Relaxed surfaces of Zn2Fe2OTe3 (P-4m2)

Miller indices refer to the conventional cell with roughly a = 3.9 Å, c = 11.9 Å. A slab's termination, or an adsorbate's site, needn't be the most stable one. Unless it was free, the lattice is the bulk crystal's, which may come from another functional.

A (102) slab (16 Fe, 8 O, 24 Te and 16 Zn atoms), relaxed in r2SCAN with the first 22 atoms held:
64
Lattice="7.9583 0 0 0.0181 14.0413 0 0 0 27.1069" pbc="T T F"
Te 1.976 8.149 12.205
Te 5.955 8.149 12.205
O 3.961 5.02 12.467
O 7.94 5.02 12.467
Te 3.97 12.041 12.467
Te 7.949 12.041 12.467
Te 1.967 1.891 12.73
Te 5.946 1.891 12.73
Zn 1.971 5.63 12.887
Zn 5.951 5.63 12.887
Fe 3.966 9.528 13.153
Fe 7.945 9.528 13.153
Fe 1.981 13.426 13.42
Fe 5.96 13.426 13.42
Zn 3.957 3.282 13.687
Zn 7.936 3.282 13.687
Te 1.967 5.894 15.483
Te 5.946 5.894 15.483
O 3.952 2.765 15.745
O 7.931 2.765 15.745
Te 3.961 9.786 15.745
Te 7.94 9.786 15.745
Te 1.934 11.141 8.44
Te 5.914 11.141 8.44
Te 3.946 0.758 8.982
Te 7.925 0.758 8.982
Te 1.996 4.57 9.044
Te 5.975 4.57 9.044
Zn 3.913 9.554 9.135
Zn 7.892 9.554 9.135
O 3.948 7.724 9.249
O 7.927 7.724 9.249
Zn 1.949 7.26 9.609
Zn 5.928 7.26 9.609
Fe 3.874 12.337 9.841
Fe 7.853 12.337 9.841
Fe 1.977 1.992 10.077
Fe 5.957 1.992 10.077
Zn 0.006 4.509 10.646
Zn 3.985 4.509 10.646
Te 1.632 13.58 15.907
Te 5.611 13.58 15.907
Zn 1.381 3.662 16.628
Zn 5.36 3.662 16.628
Fe 3.925 7.25 16.593
Fe 7.904 7.25 16.593
Zn 3.594 1.146 16.71
Zn 7.573 1.146 16.71
Fe 2.043 11.195 16.837
Fe 6.022 11.195 16.837
Fe 1.219 9.182 18.268
Fe 5.198 9.182 18.268
O 3.622 0.571 18.563
O 7.602 0.571 18.563
Zn 1.612 0.102 18.756
Zn 5.591 0.102 18.756
Fe 3.598 5.05 18.864
Fe 7.577 5.05 18.864
Te 3.264 7.613 19.105
Te 7.243 7.613 19.105
Te 1.61 3.438 19.212
Te 5.589 3.438 19.212
Te 1.89 11.424 19.387
Te 5.869 11.424 19.387

A (112) slab (12 Fe, 6 O, 18 Te and 12 Zn atoms), relaxed in r2SCAN with the first 26 atoms held:
48
Lattice="5.621 0 0 0 12.8672 0 0 0 30.9278" pbc="T T F"
Te 0 2.734 11.665
O 2.81 9.167 11.665
Fe 1.405 0.605 12.195
Zn 4.216 7.885 12.607
Te 0 11.351 12.729
Te 2.81 5.75 13.134
Zn 1.405 9.216 13.256
Fe 4.216 3.629 13.668
Te 2.81 1.5 14.198
O 0 7.934 14.198
Fe 4.216 12.239 14.728
Zn 1.405 6.651 15.14
Te 2.81 10.118 15.261
Te 0 4.516 15.667
Zn 4.216 7.983 15.788
Fe 1.405 2.395 16.2
Te 0 0.267 16.73
O 2.81 6.7 16.73
Fe 1.405 11.005 17.26
Zn 4.216 5.418 17.672
Te 0 8.884 17.794
Te 2.81 3.283 18.199
Zn 1.405 6.749 18.321
Fe 4.216 1.162 18.733
O 0 5.467 19.263
Te 2.81 11.901 19.263
Te 0.026 1.102 7.529
Te 2.852 4.061 8.943
Zn 0.541 11.944 8.962
Fe 4.223 1.971 9.513
Fe 1.431 1.996 9.587
O 0.074 10.271 9.617
Te 2.857 12.661 10.202
Te 5.51 6.905 10.38
Zn 1.289 9.018 10.43
Zn 4.15 10.363 10.829
Fe 1.46 4.888 10.995
Fe 4.271 9.746 19.933
Zn 1.338 4.27 20.1
Zn 4.101 5.61 20.5
Te 2.703 7.726 20.546
Te 0.046 1.97 20.726
O 2.884 4.357 21.311
Fe 4.242 12.634 21.342
Fe 1.413 12.662 21.415
Zn 3.35 2.684 21.965
Te 0.043 10.57 21.984
Te 2.837 0.659 23.401
